Relaxed structures from a DFT study of a vacancy of Te in free-standing monolayer GaTe

They can include metastable forms and reference structures, such as a clean host or a free molecule. Learned potentials proposed many of the starting structures, and made any amorphous part.

A slab (Ga72Te71), relaxed in r2SCAN+rVV10:
143
Lattice="24.3866 0 0 -12.1933 21.1194 0 0 0 21" pbc="T T F"
Te 0 2.362 7.85
Te -2.012 5.889 8.109
Te 2.012 5.889 8.109
Te 0 9.436 8.129
Te -10.141 19.917 8.113
Te 10.142 19.917 8.113
Te -6.089 19.95 8.147
Te 6.089 19.95 8.147
Te 4.019 2.362 8.154
Te 8.105 2.356 8.207
Te 12.194 2.357 8.224
Te 16.282 2.355 8.207
Te 20.367 2.362 8.154
Te 6.09 5.863 8.165
Te 10.157 5.859 8.212
Te 14.23 5.859 8.212
Te 18.297 5.863 8.165
Te -4.058 9.395 8.17
Te 4.058 9.395 8.17
Te 8.123 9.374 8.198
Te 12.194 9.37 8.207
Te 16.264 9.374 8.198
Te -6.095 12.905 8.191
Te -2.035 12.935 8.176
Te 2.036 12.935 8.176
Te 6.095 12.905 8.191
Te 10.157 12.886 8.192
Te 14.23 12.885 8.192
Te -8.124 16.416 8.175
Te -4.067 16.442 8.188
Te 0 16.449 8.192
Te 4.067 16.442 8.188
Te 8.124 16.416 8.176
Te 12.193 16.392 8.158
Te -2.032 19.963 8.194
Te 2.032 19.963 8.194
Ga 0 0.107 9.167
Ga 4.066 0.008 9.384
Ga 8.116 0.002 9.446
Ga 16.271 0.002 9.446
Ga 20.321 0.008 9.384
Ga -1.919 3.517 9.355
Ga 1.919 3.517 9.356
Ga 6.041 3.521 9.433
Ga 18.346 3.521 9.433
Ga -4.039 7.029 9.4
Ga 4.039 7.029 9.4
Ga 0 7.086 9.381
Ga -6.084 10.552 9.446
Ga -2.025 10.58 9.421
Ga 2.025 10.58 9.42
Ga 6.085 10.552 9.445
Ga -4.066 14.094 9.444
Ga 0 14.098 9.441
Ga 4.067 14.094 9.444
Ga 8.128 14.072 9.446
Ga 12.194 14.055 9.441
Ga 16.259 14.072 9.446
Ga -6.102 17.619 9.433
Ga 6.103 17.619 9.433
Ga 10.17 17.587 9.402
Ga 14.217 17.587 9.402
Ga 12.193 0.005 9.466
Ga 10.142 3.515 9.474
Ga 14.245 3.515 9.474
Ga 8.109 7.025 9.453
Ga 12.194 7.025 9.471
Ga 16.278 7.025 9.453
Ga 10.155 10.54 9.459
Ga 14.232 10.54 9.459
Ga -2.035 17.617 9.451
Ga 2.035 17.617 9.451
Ga 12.193 20.968 11.596
Ga 4.03 0.037 11.805
Ga 20.357 0.037 11.805
Ga -1.389 3.419 11.761
Ga 1.39 3.419 11.761
Ga -4.002 6.982 11.824
Ga 4.002 6.982 11.823
Ga 0 7.094 11.81
Ga -2.024 10.577 11.847
Ga 2.024 10.577 11.847
Ga 10.184 17.575 11.83
Ga 14.203 17.575 11.83
Ga 8.096 0.01 11.873
Ga 12.193 0.008 11.891
Ga 16.291 0.01 11.873
Ga 5.913 3.514 11.858
Ga 10.111 3.512 11.902
Ga 14.276 3.512 11.902
Ga 18.474 3.514 11.858
Ga 8.092 7.012 11.881
Ga 12.194 7.018 11.897
Ga 16.295 7.012 11.881
Ga -6.072 10.536 11.872
Ga 6.073 10.536 11.872
Ga 10.151 10.535 11.885
Ga 14.236 10.535 11.885
Ga 12.194 14.047 11.868
Ga -4.069 14.098 11.869
Ga 0 14.097 11.868
Ga 4.069 14.098 11.869
Ga 8.13 14.073 11.873
Ga 16.257 14.073 11.873
Ga -6.114 17.634 11.86
Ga -2.039 17.622 11.878
Ga 2.04 17.622 11.878
Ga 6.114 17.634 11.86
Te 3.716 2.383 12.972
Te 20.671 2.383 12.972
Te -1.942 5.775 13.021
Te 1.942 5.775 13.021
Te -10.225 19.993 13.034
Te 10.225 19.993 13.034
Te 8.008 2.356 13.115
Te 12.193 2.354 13.142
Te 16.379 2.356 13.115
Te 6.03 5.851 13.121
Te 10.138 5.861 13.15
Te 18.357 5.851 13.122
Te -4.022 9.344 13.098
Te 4.022 9.344 13.097
Te 0 9.41 13.11
Te 8.106 9.366 13.135
Te 12.194 9.373 13.146
Te 16.282 9.366 13.135
Te -6.089 12.899 13.127
Te -2.036 12.921 13.121
Te 2.036 12.921 13.12
Te 6.089 12.899 13.127
Te 10.157 12.892 13.135
Te 14.23 12.892 13.135
Te -8.145 16.445 13.114
Te 0 16.446 13.13
Te 8.145 16.444 13.114
Te 12.193 16.41 13.114
Te -4.085 16.452 13.124
Te 4.085 16.451 13.124
Te -6.157 19.983 13.117
Te -2.053 19.968 13.139
Te 2.054 19.968 13.139
Te 6.157 19.983 13.117
Te 14.249 5.861 13.15

A slab (Ga72Te71, charge +1, net moment 1 μB), relaxed in r2SCAN+rVV10:
143
Lattice="24.3866 0 0 -12.1933 21.1194 0 0 0 21" pbc="T T F"
Te 0 2.35 7.899
Te 4.09 2.334 8.082
Te 8.134 2.346 8.135
Te 12.194 2.348 8.149
Te 16.253 2.346 8.135
Te 20.296 2.334 8.083
Te -2.034 5.899 8.081
Te 2.034 5.899 8.081
Te 6.106 5.872 8.124
Te 10.164 5.867 8.146
Te 14.223 5.867 8.147
Te 18.281 5.872 8.125
Te -4.067 9.392 8.135
Te 0 9.413 8.106
Te 4.067 9.392 8.134
Te 8.131 9.387 8.146
Te 16.256 9.387 8.146
Te -6.098 12.905 8.148
Te -2.034 12.912 8.137
Te 2.035 12.912 8.137
Te 6.098 12.905 8.148
Te 10.16 12.901 8.146
Te 14.227 12.901 8.146
Te -8.125 16.42 8.134
Te -4.062 16.423 8.137
Te 0 16.427 8.14
Te 4.062 16.423 8.137
Te 8.126 16.42 8.134
Te 12.194 16.411 8.125
Te -10.137 19.926 8.084
Te -6.076 19.934 8.105
Te -2.027 19.945 8.137
Te 2.028 19.946 8.137
Te 6.076 19.934 8.105
Te 10.137 19.926 8.084
Te 12.194 9.385 8.151
Ga 0 0.051 9.192
Ga -1.993 3.501 9.202
Ga 1.994 3.501 9.202
Ga 0 7.069 9.347
Ga -8.105 21.106 9.344
Ga 8.105 21.106 9.345
Ga 12.193 -0.001 9.404
Ga 6.102 3.526 9.375
Ga 10.162 3.522 9.408
Ga 14.225 3.522 9.408
Ga 18.285 3.527 9.376
Ga 4.073 7.042 9.375
Ga 8.135 7.043 9.403
Ga 12.193 7.04 9.412
Ga 16.252 7.043 9.403
Ga 20.314 7.042 9.375
Ga -2.032 10.567 9.392
Ga 2.032 10.567 9.391
Ga 6.1 10.559 9.407
Ga 10.162 10.557 9.411
Ga 14.225 10.557 9.412
Ga 18.287 10.559 9.407
Ga -4.064 14.08 9.404
Ga 0 14.081 9.401
Ga 4.064 14.08 9.404
Ga 8.131 14.075 9.407
Ga 12.193 14.068 9.403
Ga 16.256 14.075 9.407
Ga -6.091 17.597 9.391
Ga -2.031 17.599 9.4
Ga 2.031 17.599 9.4
Ga 6.092 17.597 9.391
Ga 10.164 17.587 9.375
Ga 14.223 17.587 9.375
Ga -4.059 21.116 9.391
Ga 4.06 21.116 9.391
Ga -2.031 3.532 11.641
Ga 2.03 3.531 11.641
Ga 12.194 21.055 11.627
Ga 8.125 -0.002 11.818
Ga 12.193 -0.001 11.83
Ga 16.262 -0.002 11.818
Ga 6.078 3.531 11.803
Ga 10.153 3.521 11.835
Ga 14.234 3.521 11.835
Ga 18.308 3.531 11.804
Ga 4.067 7.023 11.803
Ga 8.132 7.041 11.83
Ga 12.193 7.038 11.838
Ga 16.255 7.041 11.83
Ga 20.32 7.023 11.803
Ga 0.001 7.054 11.77
Ga -2.029 10.559 11.818
Ga 2.029 10.559 11.818
Ga 6.095 10.552 11.834
Ga 10.161 10.557 11.838
Ga 14.226 10.557 11.839
Ga 18.292 10.552 11.835
Ga -4.064 14.08 11.83
Ga 0 14.079 11.827
Ga 4.065 14.08 11.83
Ga 8.134 14.082 11.834
Ga 12.193 14.07 11.83
Ga 16.253 14.082 11.834
Ga -6.097 17.604 11.818
Ga -2.033 17.601 11.827
Ga 2.033 17.601 11.827
Ga 6.097 17.604 11.818
Ga 10.177 17.596 11.803
Ga 14.21 17.596 11.803
Ga -8.118 21.116 11.767
Ga 8.119 21.116 11.767
Te 3.962 2.35 13.006
Te 20.425 2.35 13.006
Te -1.987 5.788 13.011
Te 1.987 5.788 13.011
Te -10.206 20.02 13.01
Te 10.207 20.02 13.011
Te 8.095 2.344 13.08
Te 12.193 2.346 13.092
Te 16.292 2.344 13.08
Te 6.082 5.858 13.08
Te 10.156 5.864 13.098
Te 14.231 5.864 13.098
Te 18.305 5.858 13.08
Te -4.046 9.362 13.081
Te 0 9.367 13.074
Te 4.047 9.361 13.08
Te 8.124 9.382 13.098
Te 12.193 9.385 13.101
Te 16.262 9.382 13.098
Te -6.095 12.906 13.093
Te -2.031 12.9 13.087
Te 2.032 12.9 13.087
Te 6.096 12.906 13.092
Te 10.162 12.909 13.098
Te 14.225 12.909 13.098
Te -4.071 16.432 13.087
Te 0 16.427 13.088
Te 4.071 16.432 13.086
Te 12.194 16.437 13.082
Te -8.14 16.451 13.082
Te 8.141 16.451 13.081
Te -2.04 19.949 13.087
Te 2.04 19.95 13.087
Te -6.117 19.958 13.073
Te 6.118 19.958 13.073

A slab (Ga72Te71, charge +1, net moment 1 μB), relaxed in r2SCAN+rVV10:
143
Lattice="24.3866 0 0 -12.1933 21.1194 0 0 0 21" pbc="T T F"
Te 0 2.348 7.898
Te 4.094 2.335 8.082
Te 8.136 2.347 8.135
Te 12.194 2.35 8.149
Te 16.251 2.347 8.135
Te 20.293 2.335 8.082
Te -2.036 5.898 8.083
Te 2.036 5.897 8.083
Te 6.108 5.874 8.126
Te 10.165 5.869 8.147
Te 14.222 5.869 8.147
Te 18.279 5.874 8.125
Te -4.067 9.393 8.135
Te 0 9.412 8.106
Te 4.067 9.393 8.136
Te 8.132 9.39 8.148
Te 16.255 9.39 8.148
Te -6.098 12.906 8.15
Te -2.034 12.912 8.138
Te 2.034 12.912 8.138
Te 6.099 12.906 8.15
Te 10.161 12.904 8.148
Te 14.226 12.904 8.148
Te -8.125 16.422 8.135
Te -4.061 16.423 8.138
Te 0 16.427 8.141
Te 4.061 16.423 8.138
Te 8.126 16.422 8.135
Te 12.194 16.415 8.125
Te -10.135 19.929 8.081
Te -6.074 19.934 8.106
Te -2.027 19.946 8.138
Te 2.027 19.946 8.138
Te 6.075 19.934 8.106
Te 10.136 19.929 8.081
Te 12.193 9.388 8.153
Ga 0 0.046 9.198
Ga -1.992 3.496 9.197
Ga 1.993 3.496 9.198
Ga 0 7.069 9.345
Ga -8.104 21.106 9.345
Ga 8.104 21.106 9.345
Ga 12.194 0.001 9.405
Ga 6.104 3.528 9.375
Ga 10.163 3.524 9.408
Ga 14.224 3.524 9.408
Ga 18.283 3.528 9.375
Ga 4.074 7.043 9.376
Ga 8.137 7.045 9.404
Ga 12.193 7.043 9.413
Ga 16.25 7.045 9.404
Ga 20.312 7.043 9.376
Ga -2.031 10.567 9.392
Ga 2.032 10.567 9.392
Ga 6.1 10.56 9.409
Ga 10.163 10.56 9.413
Ga 14.224 10.56 9.413
Ga 18.287 10.56 9.409
Ga -4.064 14.081 9.405
Ga 0 14.082 9.402
Ga 4.064 14.081 9.405
Ga 8.131 14.078 9.409
Ga 12.194 14.073 9.404
Ga 16.256 14.078 9.408
Ga -6.09 17.597 9.391
Ga -2.031 17.6 9.401
Ga 2.031 17.6 9.401
Ga 6.091 17.597 9.392
Ga 10.164 17.592 9.375
Ga 14.223 17.592 9.375
Ga -4.059 21.117 9.392
Ga 4.059 21.117 9.392
Ga 2.059 3.529 11.636
Ga 22.325 3.532 11.634
Ga 12.195 21.109 11.636
Ga 8.126 -0.001 11.818
Ga 12.194 0 11.831
Ga 16.262 -0.001 11.819
Ga 6.087 3.533 11.804
Ga 10.155 3.523 11.835
Ga 14.232 3.523 11.835
Ga 18.3 3.534 11.804
Ga 4.07 7.023 11.804
Ga 8.134 7.044 11.832
Ga 12.193 7.041 11.84
Ga 16.253 7.044 11.832
Ga 20.317 7.024 11.804
Ga 0 7.052 11.767
Ga -6.095 10.554 11.836
Ga -2.028 10.558 11.819
Ga 2.029 10.558 11.819
Ga 6.095 10.553 11.836
Ga 10.162 10.561 11.84
Ga 14.225 10.561 11.84
Ga -8.134 14.086 11.836
Ga -4.063 14.08 11.831
Ga 0 14.079 11.828
Ga 4.064 14.08 11.831
Ga 8.135 14.086 11.836
Ga 12.194 14.077 11.831
Ga -6.096 17.604 11.818
Ga -2.033 17.601 11.828
Ga 2.033 17.601 11.828
Ga 6.096 17.604 11.819
Ga 10.178 17.608 11.803
Ga 14.209 17.607 11.803
Ga -8.118 21.114 11.768
Ga 8.119 21.114 11.768
Te 3.975 2.348 13.01
Te 20.412 2.348 13.011
Te -1.987 5.783 13.008
Te 1.987 5.782 13.008
Te -10.211 20.03 13.007
Te 10.212 20.03 13.007
Te 8.099 2.344 13.082
Te 12.193 2.347 13.094
Te 16.288 2.345 13.082
Te 6.084 5.86 13.081
Te 10.157 5.866 13.099
Te 14.23 5.866 13.099
Te 18.303 5.86 13.082
Te -4.046 9.362 13.082
Te 0 9.363 13.074
Te 4.047 9.361 13.082
Te 8.125 9.384 13.1
Te 12.193 9.388 13.102
Te 16.261 9.384 13.1
Te -6.096 12.908 13.094
Te -2.031 12.899 13.088
Te 2.031 12.899 13.088
Te 6.096 12.908 13.094
Te 10.162 12.913 13.099
Te 14.225 12.913 13.099
Te -4.07 16.431 13.088
Te 0 16.427 13.089
Te 4.071 16.431 13.088
Te 12.194 16.444 13.08
Te -8.142 16.456 13.081
Te 8.143 16.456 13.081
Te -2.039 19.95 13.088
Te 2.04 19.95 13.088
Te -6.116 19.958 13.073
Te 6.117 19.958 13.074

A slab (Ga72Te71), relaxed in HSE06:
143
Lattice="24.5458 0 0 -12.2729 21.2573 0 0 0 21" pbc="T T F"
Te 0 2.37 7.864
Te 4.04 2.381 8.13
Te 20.506 2.381 8.13
Te -2.021 5.936 8.074
Te 2.022 5.936 8.074
Te 6.124 5.899 8.144
Te 18.422 5.899 8.144
Te -4.083 9.458 8.138
Te 0 9.502 8.102
Te 4.083 9.458 8.138
Te -2.049 13.025 8.142
Te 2.049 13.025 8.142
Te -8.174 16.519 8.139
Te 8.175 16.519 8.139
Te 12.273 16.493 8.123
Te -10.203 20.038 8.072
Te 10.204 20.038 8.072
Te -6.133 20.086 8.125
Te 6.134 20.086 8.125
Te 8.154 2.375 8.184
Te 12.273 2.375 8.2
Te 16.392 2.375 8.184
Te 10.221 5.895 8.185
Te 14.325 5.895 8.185
Te 8.174 9.432 8.165
Te 12.273 9.426 8.174
Te 16.372 9.432 8.165
Te -6.132 12.988 8.154
Te 6.132 12.988 8.154
Te 10.222 12.964 8.155
Te 14.324 12.964 8.155
Te -4.094 16.554 8.155
Te 0 16.563 8.16
Te 4.094 16.554 8.155
Te -2.047 20.099 8.167
Te 2.047 20.099 8.167
Ga 0 0.078 9.123
Ga 4.083 0.011 9.35
Ga 20.463 0.011 9.349
Ga -1.942 3.558 9.339
Ga 1.942 3.558 9.339
Ga 0 7.135 9.348
Ga 8.168 0.006 9.415
Ga 12.273 0.008 9.433
Ga 16.378 0.006 9.415
Ga 6.075 3.542 9.408
Ga 10.207 3.538 9.444
Ga 14.339 3.538 9.444
Ga 18.471 3.542 9.408
Ga -4.058 7.078 9.365
Ga 4.058 7.078 9.365
Ga 8.16 7.069 9.419
Ga 12.273 7.068 9.435
Ga 16.386 7.069 9.419
Ga -6.124 10.621 9.405
Ga 6.124 10.621 9.405
Ga 10.221 10.604 9.417
Ga 14.325 10.604 9.417
Ga -2.04 10.655 9.381
Ga 2.04 10.655 9.381
Ga 12.273 14.138 9.396
Ga -4.094 14.19 9.402
Ga 0 14.196 9.4
Ga 4.094 14.19 9.402
Ga 8.18 14.159 9.401
Ga 16.366 14.158 9.401
Ga -6.144 17.734 9.394
Ga -2.049 17.736 9.413
Ga 2.049 17.736 9.413
Ga 6.145 17.734 9.394
Ga 10.234 17.693 9.358
Ga 14.312 17.693 9.358
Ga 12.273 20.966 11.564
Ga 4.043 0.045 11.797
Ga 20.503 0.045 11.797
Ga -1.393 3.498 11.766
Ga 1.393 3.498 11.766
Ga -4.024 7.042 11.816
Ga 4.024 7.042 11.816
Ga 0 7.157 11.805
Ga -2.04 10.657 11.834
Ga 2.04 10.657 11.834
Ga 12.273 14.128 11.849
Ga -6.157 17.75 11.847
Ga 6.157 17.75 11.847
Ga 10.242 17.667 11.813
Ga 14.303 17.667 11.813
Ga 8.146 0.015 11.867
Ga 12.273 0.011 11.885
Ga 16.4 0.016 11.867
Ga 5.941 3.534 11.86
Ga 10.176 3.535 11.898
Ga 14.37 3.535 11.898
Ga 18.605 3.535 11.859
Ga 8.142 7.057 11.873
Ga 12.273 7.062 11.888
Ga 16.404 7.057 11.872
Ga -6.113 10.609 11.858
Ga 6.113 10.609 11.857
Ga 10.216 10.598 11.87
Ga 14.33 10.598 11.87
Ga -4.097 14.195 11.854
Ga 0 14.197 11.854
Ga 4.097 14.195 11.854
Ga 8.18 14.156 11.854
Ga 16.366 14.156 11.854
Ga -2.053 17.741 11.866
Ga 2.054 17.742 11.866
Te 3.728 2.401 12.964
Te 20.819 2.401 12.964
Te -1.957 5.849 13.026
Te 1.957 5.849 13.026
Te -10.281 20.091 13.029
Te 10.281 20.091 13.029
Te 8.058 2.374 13.105
Te 12.273 2.371 13.131
Te 16.488 2.374 13.105
Te 6.063 5.893 13.105
Te 10.203 5.901 13.136
Te 14.343 5.901 13.135
Te 18.483 5.893 13.105
Te -4.051 9.418 13.079
Te 4.051 9.418 13.079
Te 8.157 9.429 13.116
Te 12.273 9.434 13.126
Te 16.389 9.429 13.115
Te 0 9.491 13.09
Te -6.128 12.985 13.105
Te -2.05 13.016 13.099
Te 2.05 13.016 13.099
Te 6.129 12.985 13.105
Te 10.222 12.972 13.111
Te 14.324 12.972 13.11
Te -8.195 16.539 13.093
Te 8.195 16.539 13.093
Te 12.273 16.505 13.088
Te -4.114 16.563 13.104
Te 0 16.559 13.111
Te 4.114 16.563 13.104
Te -6.204 20.116 13.096
Te -2.069 20.1 13.124
Te 2.069 20.1 13.123
Te 6.205 20.116 13.096

A slab (Ga72Te71, charge -1, net moment 1 μB), relaxed in r2SCAN+rVV10:
143
Lattice="24.3866 0 0 -12.1933 21.1194 0 0 0 21" pbc="T T F"
Te 0.001 2.305 7.843
Te 12.194 16.395 8.141
Te -10.14 19.912 8.084
Te 10.14 19.911 8.084
Te 4.012 2.354 8.178
Te 8.098 2.355 8.225
Te 12.194 2.356 8.241
Te 16.289 2.355 8.225
Te 20.377 2.354 8.18
Te -2.004 5.861 8.158
Te 2.006 5.863 8.155
Te 6.081 5.856 8.189
Te 10.154 5.855 8.225
Te 14.234 5.854 8.226
Te 18.307 5.855 8.19
Te -4.051 9.38 8.187
Te 0 9.419 8.156
Te 4.052 9.381 8.186
Te 8.119 9.367 8.207
Te 12.194 9.364 8.212
Te 16.268 9.367 8.207
Te -6.089 12.896 8.192
Te -2.034 12.928 8.187
Te 2.034 12.928 8.187
Te 6.09 12.896 8.191
Te 10.155 12.881 8.188
Te 14.232 12.881 8.188
Te -8.122 16.409 8.17
Te -4.066 16.44 8.192
Te 0 16.447 8.199
Te 4.066 16.44 8.192
Te 8.122 16.409 8.169
Te -6.095 19.952 8.156
Te -2.034 19.964 8.204
Te 2.034 19.964 8.204
Te 6.095 19.952 8.157
Ga 0 0.046 9.289
Ga -1.872 3.458 9.38
Ga 1.875 3.46 9.377
Ga -4.026 7.015 9.43
Ga 4.027 7.016 9.429
Ga 0.001 7.067 9.423
Ga -2.023 10.573 9.435
Ga 2.024 10.573 9.435
Ga -8.125 14.074 9.441
Ga -4.067 14.093 9.446
Ga 0 14.095 9.447
Ga 4.067 14.093 9.446
Ga 8.125 14.073 9.44
Ga 12.194 14.068 9.428
Ga -6.11 17.618 9.432
Ga 6.11 17.618 9.431
Ga 10.171 17.604 9.391
Ga 14.215 17.604 9.391
Ga -8.157 21.107 9.398
Ga 8.157 21.107 9.399
Ga 12.193 0 9.475
Ga 6.024 3.509 9.457
Ga 10.137 3.509 9.488
Ga 14.251 3.509 9.488
Ga 18.364 3.508 9.458
Ga 8.102 7.019 9.465
Ga 12.194 7.021 9.478
Ga 16.286 7.018 9.466
Ga -6.078 10.548 9.451
Ga 6.079 10.548 9.451
Ga 10.154 10.542 9.458
Ga 14.234 10.542 9.458
Ga -2.038 17.616 9.455
Ga 2.038 17.615 9.455
Ga -4.087 21.115 9.456
Ga 4.087 21.115 9.456
Ga 3.981 0.019 11.823
Ga 20.404 0.018 11.824
Ga -0.004 0.334 11.753
Ga -1.327 3.414 11.793
Ga 1.335 3.422 11.791
Ga 10.197 17.636 11.817
Ga 14.189 17.638 11.817
Ga 8.083 0.005 11.882
Ga 12.193 0.004 11.9
Ga 16.303 0.005 11.882
Ga 5.885 3.505 11.881
Ga 10.104 3.507 11.915
Ga 14.284 3.507 11.915
Ga 18.503 3.504 11.882
Ga -3.994 6.991 11.854
Ga 3.997 6.992 11.853
Ga 8.087 7.009 11.892
Ga 12.194 7.017 11.904
Ga 16.301 7.008 11.893
Ga 0 7.093 11.852
Ga -6.072 10.545 11.878
Ga 6.073 10.545 11.877
Ga 10.151 10.541 11.884
Ga 14.237 10.541 11.884
Ga -2.025 10.581 11.862
Ga 2.025 10.581 11.862
Ga -8.131 14.087 11.867
Ga -4.073 14.103 11.872
Ga 0 14.101 11.874
Ga 4.073 14.103 11.871
Ga 8.131 14.087 11.866
Ga 12.194 14.071 11.854
Ga -6.128 17.638 11.86
Ga -2.044 17.623 11.882
Ga 2.044 17.623 11.882
Ga 6.128 17.637 11.859
Te 3.698 2.377 12.988
Te 20.689 2.376 12.989
Te -10.262 19.999 13.024
Te 10.259 19.996 13.025
Te 8.002 2.353 13.125
Te 12.194 2.352 13.149
Te 16.385 2.352 13.125
Te -1.952 5.797 13.058
Te 1.955 5.801 13.059
Te 6.031 5.851 13.137
Te 18.357 5.85 13.138
Te -4.03 9.36 13.112
Te 0 9.427 13.129
Te 4.031 9.361 13.112
Te 8.108 9.371 13.135
Te 12.194 9.376 13.143
Te 16.28 9.37 13.136
Te -6.094 12.907 13.126
Te -2.039 12.931 13.125
Te 2.039 12.931 13.125
Te 6.095 12.907 13.125
Te 10.161 12.9 13.121
Te 14.226 12.9 13.122
Te 0 16.45 13.131
Te 12.193 16.422 13.089
Te -8.162 16.451 13.096
Te -4.091 16.456 13.122
Te 4.091 16.455 13.122
Te 8.161 16.45 13.095
Te -6.167 19.983 13.116
Te -2.056 19.967 13.143
Te 2.055 19.967 13.143
Te 6.165 19.982 13.116
Te 10.139 5.861 13.157
Te 14.249 5.861 13.157

A slab (Ga72Te71, charge -1, net moment 1 μB), relaxed in r2SCAN+rVV10:
143
Lattice="24.3866 0 0 -12.1933 21.1194 0 0 0 21" pbc="T T F"
Te 0.041 2.323 7.825
Te 4.065 2.362 8.124
Te 2.029 5.906 8.114
Te -10.171 19.936 8.123
Te 10.126 19.928 8.112
Te 16.298 2.348 8.235
Te 20.393 2.341 8.227
Te 8.129 2.358 8.206
Te 12.209 2.355 8.238
Te -1.991 5.81 8.229
Te 18.325 5.848 8.223
Te 6.111 5.877 8.167
Te 10.181 5.865 8.22
Te 14.255 5.858 8.242
Te -4.045 9.354 8.234
Te -0.008 9.408 8.17
Te 4.064 9.402 8.181
Te 8.139 9.387 8.203
Te 12.213 9.376 8.228
Te 16.282 9.366 8.242
Te -6.094 12.89 8.237
Te -2.045 12.915 8.211
Te 2.022 12.919 8.199
Te 6.093 12.909 8.192
Te 10.166 12.898 8.203
Te 14.238 12.891 8.22
Te -8.137 16.422 8.206
Te -4.079 16.432 8.21
Te -0.015 16.437 8.212
Te 4.05 16.431 8.199
Te 8.116 16.419 8.181
Te 12.192 16.409 8.167
Te 6.076 19.944 8.17
Te -6.101 19.95 8.155
Te -2.043 19.958 8.21
Te 2.02 19.956 8.211
Ga -0.026 0.092 9.302
Ga 1.937 3.497 9.305
Ga 4.041 0.014 9.381
Ga -1.83 3.403 9.445
Ga 6.06 3.526 9.425
Ga 4.053 7.032 9.406
Ga 0.022 7.056 9.438
Ga 2.02 10.561 9.442
Ga 6.093 10.561 9.448
Ga 8.127 14.082 9.448
Ga 6.092 17.611 9.442
Ga 10.163 17.613 9.406
Ga 14.204 17.627 9.424
Ga 8.128 21.094 9.436
Ga 8.1 0.004 9.45
Ga 12.183 0 9.477
Ga 10.158 3.517 9.479
Ga 14.262 3.507 9.495
Ga 18.365 3.5 9.489
Ga -4.009 6.989 9.489
Ga 8.13 7.035 9.453
Ga 12.215 7.028 9.486
Ga 16.305 7.013 9.496
Ga -6.066 10.537 9.495
Ga 14.247 10.548 9.486
Ga -2.021 10.562 9.468
Ga 10.17 10.555 9.467
Ga -8.127 14.085 9.479
Ga -4.069 14.09 9.477
Ga -0.011 14.086 9.464
Ga 4.059 14.084 9.452
Ga 12.198 14.082 9.453
Ga -6.114 17.625 9.45
Ga -2.049 17.611 9.467
Ga 2.023 17.608 9.464
Ga 4.07 21.11 9.468
Ga 24.137 0.409 11.75
Ga 3.963 0.058 11.802
Ga -1.152 3.018 11.799
Ga 1.55 3.535 11.752
Ga 5.949 3.533 11.85
Ga 4.043 7.023 11.831
Ga 10.167 17.626 11.831
Ga 14.142 17.719 11.849
Ga 8.063 0.015 11.878
Ga 12.17 0.003 11.902
Ga 10.123 3.516 11.906
Ga 14.281 3.502 11.923
Ga 18.48 3.477 11.912
Ga -3.934 6.904 11.913
Ga 0.001 7.048 11.865
Ga 8.121 7.03 11.88
Ga 12.216 7.025 11.912
Ga 16.326 7.001 11.923
Ga -6.054 10.524 11.923
Ga 14.251 10.549 11.912
Ga -2.024 10.56 11.894
Ga 2.016 10.558 11.87
Ga 6.089 10.559 11.874
Ga 10.167 10.556 11.893
Ga -8.143 14.115 11.906
Ga -4.078 14.101 11.902
Ga -0.014 14.088 11.891
Ga 4.058 14.086 11.878
Ga 8.127 14.088 11.874
Ga 12.199 14.091 11.88
Ga -2.062 17.619 11.894
Ga 2.02 17.611 11.891
Ga 6.093 17.618 11.87
Ga -6.142 17.652 11.877
Ga 4.071 21.114 11.895
Ga 8.126 21.117 11.864
Te 20.625 2.335 13.019
Te 3.781 2.419 12.975
Te -1.874 5.619 13.02
Te -10.364 20.153 12.975
Te 16.355 2.336 13.146
Te 8.026 2.366 13.116
Te 2.02 5.847 13.072
Te 6.068 5.871 13.116
Te -4.007 9.313 13.147
Te 0.001 9.39 13.145
Te 4.052 9.373 13.108
Te 8.122 9.383 13.135
Te 2.027 12.909 13.132
Te 6.093 12.91 13.132
Te 10.161 12.914 13.135
Te -0.021 16.44 13.144
Te 4.062 16.433 13.132
Te 8.136 16.445 13.108
Te 12.177 16.448 13.116
Te -8.195 16.506 13.116
Te -4.11 16.461 13.143
Te 6.098 19.947 13.144
Te -6.2 20.007 13.114
Te -2.083 19.97 13.144
Te 10.175 19.968 13.07
Te 12.189 2.351 13.153
Te 18.368 5.823 13.175
Te 10.156 5.868 13.153
Te 14.259 5.856 13.169
Te 12.202 9.382 13.158
Te 16.285 9.365 13.169
Te -6.101 12.91 13.153
Te -2.046 12.918 13.151
Te 14.223 12.911 13.153
Te 2.018 19.955 13.152
